Relaxed crystal structures

CuAsTe (C2/m), relaxed in r2SCAN+rVV10:
{"group": "C2/m", "cell": {"a": 11.449, "b": 4.081, "c": 6.438, "beta": 101}, "sites": [["Cu", "4i", 0.1823, 0, 0.4989], ["As", "4i", 0.2199, 0, 0.8835], ["Te", "4i", 0.4118, 0, 0.7077]]}

BiCuTe (C2/m), relaxed in r2SCAN+rVV10:
{"group": "C2/m", "cell": {"a": 11.534, "b": 4.314, "c": 7.234, "beta": 105.31}, "sites": [["Cu", "4i", 0.1926, 0, 0.4592], ["Bi", "4i", 0.1924, 0, 0.8574], ["Te", "4i", 0.4083, 0, 0.705]]}

AuSbTe (C2/m), relaxed in r2SCAN+rVV10:
{"group": "C2/m", "cell": {"a": 11.479, "b": 4.394, "c": 7.138, "beta": 100.96}, "sites": [["Au", "4i", 0.1706, 0, 0.4564], ["Sb", "4i", 0.2109, 0, 0.8684], ["Te", "4i", 0.4286, 0, 0.7319]]}

AgSbTe (C2/m), relaxed in r2SCAN+rVV10:
{"group": "C2/m", "cell": {"a": 11.342, "b": 4.496, "c": 7.305, "beta": 100.44}, "sites": [["Ag", "4i", 0.1668, 0, 0.4783], ["Sb", "4i", 0.2103, 0, 0.8767], ["Te", "4i", 0.421, 0, 0.7207]]}

AuAsTe (C2/m), relaxed in r2SCAN+rVV10:
{"group": "C2/m", "cell": {"a": 13.04, "b": 4.583, "c": 5.688, "beta": 96.63}, "sites": [["Au", "4i", 0.1198, 0, 0.5129], ["As", "4i", 0.2345, 0, 0.8934], ["Te", "4i", 0.4101, 0, 0.723]]}
